Relaxed crystal structures

Mg2NbN3 (P21/c), relaxed in HSE06:
{"group": "P2_1/c", "cell": {"a": 5.357, "b": 9.256, "c": 5.368, "beta": 109.63}, "sites": [["Mg", "2a", 0, 0, 0], ["Mg", "2d", 0.5, 0, 0.5], ["Mg", "4e", 0.0132, 0.1629, 0.5098], ["Nb", "4e", 0.4812, 0.6692, 0.4574], ["N", "4e", 0.2607, 0.5038, 0.2664], ["N", "4e", 0.2611, 0.6745, 0.7473], ["N", "4e", 0.2715, 0.1731, 0.2487]]}
